Relaxed structures from a DFT study of interstitial F at the coincidence interface of C54 TiSi2(001) with Ta-terminated WC-type TaN(0001)

They can include metastable forms and reference structures, such as a clean host or a free molecule. Learned potentials proposed many of the starting structures, and made any amorphous part.

A periodic cell (FN57Si84Ta76Ti42), relaxed in r2SCAN with the first 59 atoms held:
260
Lattice="11.873 4.1324 0 2.3153 12.3972 0 0.4343 0.3208 24.1686" pbc="T T T"
Si 9.677 5.184 0.043
Si 1.862 6.778 0.019
Si 11.534 9.243 0.044
Si 6.886 9.517 0.03
Si 9.254 13.651 0
Si 4.654 2.365 0.056
Si 4.646 5.151 0.074
Si 6.914 6.719 0.055
Si 11.966 6.687 0.053
Ti 7.105 4.066 0.214
Ti 4.449 7.797 0.209
Si 2.211 9.549 0.192
Ti 6.93 12.13 0.25
Si 11.642 14.684 0.176
Ti 2.358 3.856 0.275
Ti 9.185 8.05 0.252
Ti 11.47 12.011 0.262
Ti 2.332 12.211 0.251
Si 2.337 1.17 0.476
Si 9.191 10.695 0.472
N 4.454 2.196 20.539
N 1.575 2.393 20.547
N 8.96 4.377 20.502
N 6.085 4.59 20.497
N 3.201 4.788 20.518
N 10.556 6.762 20.51
N 7.686 6.989 20.485
N 4.837 7.207 20.481
N 1.982 7.398 20.511
N 12.201 9.172 20.499
N 9.325 9.377 20.541
N 6.466 9.595 20.469
N 3.54 9.807 20.475
N 8.063 11.978 20.526
N 5.159 12.203 20.525
N 12.563 14.166 20.527
N 9.671 14.342 20.477
N 14.159 16.542 20.509
N 10.945 11.767 20.552
Ta 7.452 3.585 21.884
Ta 4.952 8.907 21.865
Ta 6.556 11.261 21.943
Ta 8.157 13.649 21.947
Ta 4.6 3.892 22.011
Ta 1.677 4.059 21.974
Ta 11.893 5.793 21.985
Ta 8.993 6.063 21.969
Ta 6.201 6.26 21.992
Ta 3.402 6.442 21.974
Ta 10.73 8.451 21.969
Ta 7.803 8.623 21.984
Ta 2.095 9.028 22.011
Ta 12.369 10.837 21.98
Ta 3.634 11.432 21.972
Ta 11.091 13.462 21.982
Ta 12.641 15.888 22.016
Ta 2.965 1.464 22.104
Ta 9.436 11.041 22.095
Si 5.025 10.939 24.163
Ti 3.352 5.931 2.208
Ti 8.175 5.929 2.205
Si 8.238 3.183 2.304
Si 5.741 4.522 2.281
Si 10.532 4.509 2.305
Si 0.967 4.562 2.29
Si 5.787 7.328 2.279
Si 10.556 7.309 2.265
Si 3.284 8.666 2.293
Ti 5.714 10.057 2.277
Si 12.851 11.482 2.325
Ti 8.121 14.201 2.306
Ti 1.017 1.83 2.391
Si 3.479 3.16 2.376
Si 8.044 8.708 2.352
Ti 10.503 10.037 2.396
Si 3.414 11.458 2.376
Si 8.092 11.475 2.421
Si 5.756 12.79 2.42
Si 10.424 12.803 2.402
Ti 12.857 14.194 2.372
Si 3.325 4.561 4.43
Si 8.099 4.553 4.426
Ti 5.741 5.923 4.428
Ti 10.514 5.929 4.424
Si 3.387 7.301 4.422
Si 8.164 7.3 4.404
Si 5.677 8.651 4.406
Si 0.981 0.407 4.469
Ti 3.388 1.808 4.503
Si 1.034 3.229 4.495
Si 5.817 3.207 4.46
Si 10.453 8.635 4.489
Ti 3.333 10.04 4.456
Ti 8.092 10.052 4.492
Ti 12.849 10.065 4.467
Si 5.736 11.416 4.465
Si 10.488 11.455 4.504
Si 8.061 12.838 4.502
Si 12.806 12.807 4.486
Ti 10.461 14.225 4.486
Si 12.853 15.592 4.478
Si 9.259 6.582 6.544
Ti 6.918 7.998 6.514
Si 4.564 9.327 6.531
Si 2.139 2.494 6.614
Si 6.906 2.481 6.643
Ti 4.552 3.873 6.578
Ti 9.314 3.863 6.61
Si 2.21 5.229 6.603
Si 6.964 5.242 6.582
Si 11.719 5.278 6.576
Si 4.494 6.584 6.573
Ti 2.16 7.968 6.589
Ti 11.662 7.995 6.637
Si 9.327 9.39 6.593
Si 2.123 10.744 6.572
Si 11.626 10.746 6.621
Si 6.885 10.789 6.577
Ti 4.53 12.14 6.55
Ti 9.279 12.156 6.623
Si 6.934 13.54 6.61
Si 11.672 13.518 6.607
Si 6.833 6.647 8.624
Si 6.885 9.402 8.604
Si 4.585 10.688 8.57
Si 2.236 1.09 8.671
Si 4.495 2.506 8.696
Si 4.602 5.256 8.727
Si 9.326 5.295 8.726
Si 2.087 6.553 8.738
Ti 9.308 7.952 8.674
Si 2.206 9.412 8.672
Si 9.236 10.736 8.726
Ti 13.993 16.273 8.68
Ti 2.132 3.86 8.817
Ti 6.961 3.891 8.813
Si 11.622 6.569 8.787
Ti 4.505 7.982 8.75
Si 11.672 9.416 8.772
Ti 11.692 12.143 8.77
Ti 6.93 12.155 8.777
Si 9.317 13.568 8.781
Si 11.567 14.847 8.771
Si 3.537 11.368 10.528
Si 7.937 8.66 10.563
Ti 1.187 1.823 10.795
Ti 3.373 5.767 10.822
Ti 7.91 6.105 10.78
Ti 10.218 9.811 10.827
Ti 5.75 10.068 10.803
Ti 12.929 14.23 10.834
Ti 7.868 14.296 10.79
Si 8.957 3.836 10.937
Si 13.293 11.582 10.924
Si 3.357 3.195 10.99
Si 5.772 4.578 10.991
Si 10.355 7.106 11.037
Si 5.657 7.485 11.031
Si 12.531 8.715 11.029
Si 5.703 12.643 11.011
Si 3.467 8.755 11.083
Si 8.094 11.522 11.068
Si 11.243 4.422 11.212
Si 10.996 12.158 11.203
F 9.586 14.338 11.983
Ta 7.824 8.647 13.133
Ta 3.659 11.482 13.125
Ta 3.014 1.504 13.222
Ta 7.443 3.694 13.243
Ta 4.588 3.873 13.232
Ta 9.113 6.028 13.24
Ta 6.179 6.234 13.226
Ta 12.355 10.765 13.226
Ta 1.789 4.045 13.272
Ta 11.961 5.811 13.302
Ta 10.756 8.416 13.273
Ta 4.946 8.877 13.296
Ta 2.04 9.054 13.311
Ta 9.491 11.033 13.266
Ta 6.548 11.262 13.296
Ta 12.637 15.775 13.322
Ta 3.315 6.522 13.353
Ta 11.094 13.444 13.351
Ta 8.171 13.581 13.376
N 4.486 2.183 14.736
N 1.601 2.4 14.735
N 8.945 4.368 14.731
N 6.096 4.587 14.716
N 3.23 4.812 14.749
N 10.587 6.769 14.749
N 7.719 6.982 14.676
N 4.85 7.198 14.748
N 12.238 9.134 14.736
N 9.333 9.363 14.696
N 6.455 9.592 14.711
N 3.555 9.819 14.72
N 10.961 11.759 14.74
N 5.159 12.203 14.703
N 9.676 14.379 14.747
N 14.166 16.535 14.727
N 1.929 7.411 14.779
N 8.058 11.957 14.766
N 12.566 14.136 14.784
Ta 7.832 8.644 16.137
Ta 2.975 1.463 16.171
Ta 7.471 3.643 16.167
Ta 4.595 3.855 16.172
Ta 1.719 4.069 16.178
Ta 11.968 5.816 16.178
Ta 9.086 6.04 16.159
Ta 6.217 6.258 16.155
Ta 3.334 6.468 16.187
Ta 10.708 8.425 16.171
Ta 4.95 8.866 16.164
Ta 2.067 9.079 16.193
Ta 12.325 10.812 16.181
Ta 9.444 11.029 16.179
Ta 6.558 11.251 16.171
Ta 3.676 11.476 16.152
Ta 11.056 13.423 16.201
Ta 8.172 13.64 16.194
Ta 12.664 15.824 16.187
N 4.468 2.189 17.632
N 1.595 2.404 17.633
N 8.968 4.37 17.617
N 6.089 4.584 17.613
N 3.213 4.795 17.627
N 10.585 6.761 17.621
N 7.709 6.983 17.606
N 4.834 7.195 17.612
N 1.949 7.409 17.633
N 12.207 9.149 17.627
N 9.325 9.371 17.619
N 6.45 9.588 17.607
N 3.563 9.813 17.614
N 10.94 11.754 17.636
N 8.061 11.973 17.631
N 5.171 12.202 17.62
N 12.556 14.154 17.638
N 9.672 14.369 17.627
N 14.167 16.547 17.623
Ta 4.946 8.866 19.047
Ta 2.967 1.466 19.098
Ta 7.468 3.64 19.058
Ta 4.586 3.854 19.079
Ta 1.707 4.072 19.083
Ta 11.959 5.818 19.081
Ta 9.083 6.038 19.065
Ta 6.205 6.252 19.057
Ta 3.331 6.463 19.074
Ta 10.701 8.431 19.076
Ta 7.828 8.653 19.058
Ta 2.063 9.08 19.08
Ta 12.324 10.818 19.083
Ta 9.444 11.036 19.098
Ta 6.558 11.259 19.067
Ta 3.672 11.477 19.066
Ta 11.056 13.422 19.085
Ta 8.169 13.641 19.078
Ta 12.664 15.821 19.081

A periodic cell (FN57Si84Ta76Ti42), relaxed in r2SCAN with the first 59 atoms held:
260
Lattice="11.873 4.1324 0 2.3153 12.3972 0 0.4343 0.3208 24.1686" pbc="T T T"
Si 9.677 5.184 0.043
Si 1.862 6.778 0.019
Si 11.534 9.243 0.044
Si 6.886 9.517 0.03
Si 9.254 13.651 0
Si 4.654 2.365 0.056
Si 4.646 5.151 0.074
Si 6.914 6.719 0.055
Si 11.966 6.687 0.053
Ti 7.105 4.066 0.214
Ti 4.449 7.797 0.209
Si 2.211 9.549 0.192
Ti 6.93 12.13 0.25
Si 11.642 14.684 0.176
Ti 2.358 3.856 0.275
Ti 9.185 8.05 0.252
Ti 11.47 12.011 0.262
Ti 2.332 12.211 0.251
Si 2.337 1.17 0.476
Si 9.191 10.695 0.472
N 4.454 2.196 20.539
N 1.575 2.393 20.547
N 8.96 4.377 20.502
N 6.085 4.59 20.497
N 3.201 4.788 20.518
N 10.556 6.762 20.51
N 7.686 6.989 20.485
N 4.837 7.207 20.481
N 1.982 7.398 20.511
N 12.201 9.172 20.499
N 9.325 9.377 20.541
N 6.466 9.595 20.469
N 3.54 9.807 20.475
N 8.063 11.978 20.526
N 5.159 12.203 20.525
N 12.563 14.166 20.527
N 9.671 14.342 20.477
N 14.159 16.542 20.509
N 10.945 11.767 20.552
Ta 7.452 3.585 21.884
Ta 4.952 8.907 21.865
Ta 6.556 11.261 21.943
Ta 8.157 13.649 21.947
Ta 4.6 3.892 22.011
Ta 1.677 4.059 21.974
Ta 11.893 5.793 21.985
Ta 8.993 6.063 21.969
Ta 6.201 6.26 21.992
Ta 3.402 6.442 21.974
Ta 10.73 8.451 21.969
Ta 7.803 8.623 21.984
Ta 2.095 9.028 22.011
Ta 12.369 10.837 21.98
Ta 3.634 11.432 21.972
Ta 11.091 13.462 21.982
Ta 12.641 15.888 22.016
Ta 2.965 1.464 22.104
Ta 9.436 11.041 22.095
Si 5.025 10.939 24.163
Ti 3.357 5.923 2.212
Ti 8.18 5.927 2.201
Si 8.243 3.178 2.304
Si 5.748 4.516 2.284
Si 10.538 4.508 2.305
Si 0.971 4.557 2.293
Si 5.792 7.322 2.277
Si 10.562 7.305 2.266
Si 3.288 8.659 2.293
Ti 5.72 10.052 2.278
Si 12.854 11.477 2.325
Ti 8.127 14.196 2.307
Ti 1.022 1.826 2.391
Si 3.483 3.155 2.378
Si 8.052 8.698 2.358
Ti 10.508 10.031 2.396
Si 3.421 11.455 2.371
Si 8.097 11.472 2.421
Si 5.761 12.788 2.422
Si 10.43 12.799 2.409
Ti 12.863 14.189 2.367
Si 3.349 4.552 4.442
Si 8.111 4.551 4.414
Ti 5.76 5.917 4.43
Ti 10.531 5.922 4.43
Si 3.411 7.292 4.421
Si 8.188 7.292 4.409
Si 5.703 8.642 4.407
Ti 3.359 10.033 4.449
Si 1.005 0.402 4.468
Ti 3.413 1.801 4.512
Si 1.057 3.221 4.5
Si 5.835 3.2 4.464
Si 10.471 8.626 4.49
Ti 8.114 10.046 4.492
Ti 12.87 10.056 4.469
Si 5.76 11.41 4.465
Si 10.513 11.446 4.503
Si 8.081 12.829 4.506
Si 12.832 12.801 4.484
Ti 10.485 14.218 4.495
Si 12.881 15.583 4.464
Ti 6.937 7.98 6.522
Si 4.586 9.314 6.526
Ti 4.555 12.13 6.549
Si 2.16 2.483 6.626
Si 6.935 2.484 6.642
Ti 4.578 3.854 6.593
Ti 9.337 3.855 6.567
Si 2.232 5.218 6.613
Si 6.987 5.231 6.587
Si 11.746 5.267 6.574
Si 9.277 6.548 6.571
Si 4.516 6.566 6.576
Ti 2.185 7.949 6.584
Ti 11.68 7.978 6.641
Si 9.349 9.374 6.591
Si 2.153 10.73 6.558
Si 11.651 10.726 6.625
Si 6.906 10.773 6.578
Ti 9.304 12.133 6.619
Si 6.963 13.531 6.625
Si 11.693 13.495 6.614
Si 6.878 6.622 8.639
Si 6.915 9.389 8.609
Si 4.622 10.671 8.569
Si 2.294 1.077 8.678
Si 4.531 2.488 8.746
Si 4.632 5.249 8.73
Si 9.349 5.225 8.75
Ti 9.329 7.944 8.676
Ti 4.542 7.97 8.744
Si 2.249 9.384 8.654
Si 9.249 10.708 8.715
Si 9.262 13.508 8.746
Si 11.754 14.891 8.691
Ti 14.052 16.256 8.675
Ti 2.164 3.852 8.836
Ti 6.987 3.864 8.815
Si 2.103 6.551 8.751
Si 11.645 6.552 8.791
Si 11.696 9.406 8.777
Ti 6.961 12.132 8.783
Ti 11.707 12.124 8.768
Si 3.613 11.385 10.531
Si 7.942 8.619 10.569
Si 10.506 14.433 10.718
Ti 1.216 1.8 10.792
Ti 3.397 5.754 10.827
Ti 7.978 6.069 10.784
Ti 10.198 9.768 10.824
Ti 5.781 10.061 10.805
Ti 13.032 14.25 10.808
Ti 8.03 14.349 10.828
Si 13.294 11.597 10.943
Si 3.41 3.14 10.985
Si 5.786 4.603 10.997
Si 5.689 7.461 11.018
Si 12.522 8.703 11.045
Si 5.775 12.672 11.025
Si 10.417 7.049 11.057
Si 3.496 8.725 11.08
Si 8.104 11.564 11.092
Si 11.27 4.337 11.164
Si 10.929 12.083 11.2
F 8.798 4.446 11.951
Ta 7.823 8.655 13.137
Ta 3.666 11.485 13.125
Ta 3.001 1.51 13.226
Ta 7.354 3.616 13.249
Ta 4.581 3.866 13.237
Ta 6.156 6.239 13.232
Ta 12.335 10.794 13.23
Ta 1.787 4.052 13.273
Ta 11.949 5.829 13.272
Ta 9.098 6.09 13.303
Ta 10.75 8.438 13.28
Ta 4.947 8.872 13.295
Ta 2.028 9.064 13.301
Ta 9.483 11.05 13.281
Ta 6.55 11.261 13.305
Ta 11.049 13.488 13.287
Ta 12.639 15.788 13.318
Ta 3.299 6.526 13.353
Ta 8.168 13.585 13.359
N 4.47 2.192 14.746
N 1.587 2.403 14.731
N 8.944 4.374 14.726
N 6.083 4.572 14.722
N 7.706 6.994 14.691
N 12.234 9.146 14.737
N 9.328 9.373 14.704
N 6.449 9.593 14.716
N 3.55 9.821 14.715
N 10.947 11.77 14.744
N 5.157 12.209 14.703
N 9.656 14.391 14.747
N 14.152 16.538 14.703
N 3.219 4.818 14.755
N 10.573 6.783 14.753
N 4.84 7.198 14.753
N 1.919 7.421 14.775
N 8.061 11.947 14.774
N 12.557 14.153 14.762
Ta 7.826 8.649 16.145
Ta 3.669 11.479 16.146
Ta 2.966 1.467 16.171
Ta 7.465 3.646 16.167
Ta 4.583 3.858 16.176
Ta 1.71 4.075 16.178
Ta 11.961 5.819 16.171
Ta 9.081 6.043 16.17
Ta 6.209 6.258 16.159
Ta 3.326 6.472 16.188
Ta 10.705 8.432 16.175
Ta 4.943 8.869 16.164
Ta 2.06 9.086 16.186
Ta 12.318 10.821 16.18
Ta 9.438 11.034 16.184
Ta 6.553 11.255 16.173
Ta 11.049 13.431 16.188
Ta 8.164 13.644 16.19
Ta 12.658 15.829 16.18
N 4.463 2.191 17.632
N 1.588 2.407 17.631
N 8.965 4.371 17.617
N 6.084 4.587 17.616
N 3.206 4.799 17.63
N 10.582 6.764 17.624
N 7.702 6.985 17.611
N 4.828 7.198 17.613
N 1.944 7.414 17.632
N 12.203 9.154 17.628
N 9.321 9.374 17.622
N 6.445 9.592 17.609
N 3.557 9.816 17.611
N 10.937 11.762 17.633
N 8.056 11.977 17.631
N 5.166 12.204 17.62
N 12.55 14.158 17.632
N 9.667 14.371 17.627
N 14.163 16.55 17.619
Ta 4.943 8.868 19.047
Ta 2.964 1.467 19.098
Ta 7.466 3.641 19.058
Ta 4.583 3.856 19.08
Ta 1.704 4.074 19.083
Ta 11.957 5.82 19.079
Ta 9.081 6.039 19.068
Ta 6.202 6.254 19.059
Ta 3.328 6.465 19.075
Ta 10.699 8.433 19.077
Ta 7.825 8.654 19.06
Ta 2.06 9.083 19.077
Ta 12.322 10.821 19.082
Ta 9.443 11.038 19.099
Ta 6.555 11.261 19.068
Ta 3.669 11.479 19.064
Ta 11.054 13.425 19.081
Ta 8.167 13.643 19.078
Ta 12.662 15.823 19.078

A periodic cell (FN57Si84Ta76Ti42), relaxed in r2SCAN with the first 59 atoms held:
260
Lattice="11.873 4.1324 0 2.3153 12.3972 0 0.4343 0.3208 24.1686" pbc="T T T"
Si 9.677 5.184 0.043
Si 1.862 6.778 0.019
Si 11.534 9.243 0.044
Si 6.886 9.517 0.03
Si 9.254 13.651 0
Si 4.654 2.365 0.056
Si 4.646 5.151 0.074
Si 6.914 6.719 0.055
Si 11.966 6.687 0.053
Ti 7.105 4.066 0.214
Ti 4.449 7.797 0.209
Si 2.211 9.549 0.192
Ti 6.93 12.13 0.25
Si 11.642 14.684 0.176
Ti 2.358 3.856 0.275
Ti 9.185 8.05 0.252
Ti 11.47 12.011 0.262
Ti 2.332 12.211 0.251
Si 2.337 1.17 0.476
Si 9.191 10.695 0.472
N 4.454 2.196 20.539
N 1.575 2.393 20.547
N 8.96 4.377 20.502
N 6.085 4.59 20.497
N 3.201 4.788 20.518
N 10.556 6.762 20.51
N 7.686 6.989 20.485
N 4.837 7.207 20.481
N 1.982 7.398 20.511
N 12.201 9.172 20.499
N 9.325 9.377 20.541
N 6.466 9.595 20.469
N 3.54 9.807 20.475
N 8.063 11.978 20.526
N 5.159 12.203 20.525
N 12.563 14.166 20.527
N 9.671 14.342 20.477
N 14.159 16.542 20.509
N 10.945 11.767 20.552
Ta 7.452 3.585 21.884
Ta 4.952 8.907 21.865
Ta 6.556 11.261 21.943
Ta 8.157 13.649 21.947
Ta 4.6 3.892 22.011
Ta 1.677 4.059 21.974
Ta 11.893 5.793 21.985
Ta 8.993 6.063 21.969
Ta 6.201 6.26 21.992
Ta 3.402 6.442 21.974
Ta 10.73 8.451 21.969
Ta 7.803 8.623 21.984
Ta 2.095 9.028 22.011
Ta 12.369 10.837 21.98
Ta 3.634 11.432 21.972
Ta 11.091 13.462 21.982
Ta 12.641 15.888 22.016
Ta 2.965 1.464 22.104
Ta 9.436 11.041 22.095
Si 5.025 10.939 24.163
Ti 3.374 5.951 2.215
Ti 8.199 5.963 2.205
Si 8.267 3.211 2.293
Si 10.559 4.544 2.307
Si 0.987 4.584 2.292
Si 5.769 4.557 2.286
Si 10.583 7.335 2.265
Si 5.813 7.358 2.282
Si 3.31 8.689 2.297
Ti 5.74 10.083 2.281
Si 12.873 11.508 2.317
Ti 8.149 14.23 2.304
Ti 1.043 1.859 2.394
Si 3.502 3.19 2.381
Si 8.07 8.731 2.364
Ti 10.527 10.06 2.392
Si 3.438 11.485 2.373
Si 8.114 11.501 2.42
Si 5.783 12.826 2.423
Si 10.447 12.828 2.398
Ti 12.885 14.223 2.362
Si 8.156 4.586 4.405
Ti 5.793 5.96 4.438
Ti 10.559 5.966 4.435
Si 3.455 7.333 4.425
Si 8.219 7.337 4.427
Si 5.737 8.679 4.423
Si 1.038 0.442 4.471
Ti 3.442 1.843 4.517
Si 5.853 3.244 4.454
Si 1.087 3.264 4.5
Si 3.382 4.591 4.453
Si 10.503 8.667 4.497
Ti 3.394 10.068 4.455
Ti 8.152 10.085 4.497
Ti 12.913 10.096 4.457
Si 5.784 11.455 4.462
Si 10.546 11.485 4.485
Si 12.868 12.838 4.465
Si 8.112 12.872 4.5
Ti 10.513 14.258 4.472
Si 12.915 15.618 4.46
Si 2.207 2.555 6.636
Si 6.974 2.566 6.596
Ti 4.627 3.922 6.607
Ti 9.393 3.925 6.572
Si 2.284 5.299 6.626
Si 7.051 5.266 6.557
Si 11.795 5.345 6.559
Si 4.559 6.637 6.609
Si 9.33 6.63 6.598
Ti 2.229 8.015 6.572
Ti 6.989 8.045 6.55
Si 4.647 9.393 6.558
Si 9.392 9.423 6.622
Si 2.196 10.791 6.556
Si 6.932 10.844 6.556
Si 11.7 10.785 6.572
Ti 4.601 12.195 6.562
Ti 9.344 12.19 6.599
Si 7.009 13.593 6.627
Si 11.742 13.573 6.565
Ti 11.733 8.065 6.651
Si 6.921 6.579 8.61
Si 7.096 9.566 8.62
Si 4.651 10.764 8.609
Ti 14.087 16.343 8.64
Si 2.373 1.16 8.696
Ti 9.32 8.007 8.746
Si 2.3 9.441 8.659
Si 9.307 10.789 8.742
Ti 11.772 12.205 8.666
Si 9.356 13.619 8.673
Si 11.729 14.925 8.71
Si 4.615 2.52 8.783
Ti 2.226 3.898 8.84
Ti 7.025 3.937 8.814
Si 4.644 5.329 8.78
Si 9.444 5.277 8.756
Si 2.202 6.699 8.757
Si 11.702 6.66 8.773
Ti 4.663 8.064 8.795
Si 11.743 9.506 8.775
Ti 7.001 12.196 8.764
Si 7.29 8.208 10.506
Si 3.549 11.563 10.545
Si 10.628 13.087 10.639
Ti 1.203 1.817 10.801
Ti 3.122 5.618 10.835
Ti 8.066 5.944 10.804
Ti 5.793 10.106 10.834
Ti 10.641 10.485 10.845
Ti 13.069 14.371 10.781
Ti 8.37 14.514 10.854
Si 3.527 3.04 11.004
Si 8.549 3.225 11.015
Si 10.9 4.556 11.046
Si 5.703 4.713 11.019
Si 10.493 6.936 11.037
Si 12.991 11.787 10.952
Si 5.797 12.711 11.041
Si 12.421 8.646 11.065
Si 3.438 9.132 11.097
Si 8.186 11.878 11.113
Si 5.096 7.325 11.218
F 9.313 9.341 11.962
Ta 3.638 11.446 13.122
Ta 7.721 8.602 13.195
Ta 12.356 10.725 13.214
Ta 11.006 13.419 13.174
Ta 2.975 1.503 13.259
Ta 7.387 3.652 13.276
Ta 4.591 3.857 13.255
Ta 1.784 4.039 13.279
Ta 11.949 5.79 13.297
Ta 9.111 6.016 13.293
Ta 6.201 6.22 13.276
Ta 3.36 6.496 13.344
Ta 10.754 8.377 13.269
Ta 4.909 8.888 13.336
Ta 1.983 9.03 13.263
Ta 9.412 11.04 13.311
Ta 6.519 11.264 13.288
Ta 8.141 13.592 13.348
Ta 12.582 15.774 13.262
N 1.582 2.383 14.75
N 8.938 4.354 14.742
N 7.697 6.972 14.713
N 1.919 7.388 14.746
N 12.223 9.11 14.725
N 9.307 9.345 14.705
N 6.439 9.575 14.73
N 3.523 9.81 14.72
N 10.927 11.75 14.696
N 5.144 12.195 14.71
N 12.522 14.131 14.716
N 9.657 14.358 14.727
N 14.142 16.523 14.7
N 4.464 2.192 14.758
N 6.072 4.587 14.756
N 3.217 4.808 14.757
N 10.588 6.764 14.753
N 4.834 7.194 14.777
N 8.054 11.956 14.766
Ta 3.656 11.466 16.146
Ta 2.962 1.456 16.181
Ta 7.462 3.63 16.172
Ta 4.579 3.851 16.187
Ta 1.706 4.062 16.182
Ta 11.957 5.804 16.179
Ta 9.077 6.029 16.173
Ta 6.201 6.25 16.181
Ta 3.317 6.463 16.189
Ta 10.698 8.416 16.171
Ta 7.818 8.638 16.157
Ta 4.93 8.861 16.178
Ta 2.042 9.07 16.168
Ta 12.306 10.807 16.165
Ta 9.432 11.022 16.179
Ta 6.546 11.248 16.172
Ta 11.04 13.413 16.158
Ta 8.162 13.637 16.19
Ta 12.65 15.81 16.165
N 4.46 2.184 17.637
N 1.584 2.399 17.636
N 8.963 4.36 17.616
N 6.081 4.578 17.624
N 3.2 4.793 17.633
N 10.578 6.756 17.625
N 7.702 6.977 17.619
N 4.82 7.192 17.622
N 1.934 7.406 17.623
N 12.196 9.145 17.624
N 9.319 9.365 17.62
N 6.44 9.587 17.613
N 3.544 9.807 17.609
N 10.931 11.753 17.623
N 8.053 11.969 17.629
N 5.16 12.195 17.62
N 12.542 14.146 17.618
N 9.667 14.359 17.621
N 14.155 16.538 17.617
Ta 2.962 1.463 19.101
Ta 7.465 3.635 19.059
Ta 4.581 3.852 19.084
Ta 1.701 4.071 19.084
Ta 11.954 5.814 19.081
Ta 9.08 6.034 19.069
Ta 6.199 6.25 19.065
Ta 3.323 6.462 19.075
Ta 10.697 8.429 19.077
Ta 7.823 8.651 19.064
Ta 4.938 8.865 19.05
Ta 2.055 9.078 19.072
Ta 12.318 10.817 19.077
Ta 9.441 11.035 19.096
Ta 6.553 11.257 19.069
Ta 3.665 11.473 19.064
Ta 11.052 13.419 19.073
Ta 8.166 13.639 19.077
Ta 12.66 15.816 19.074
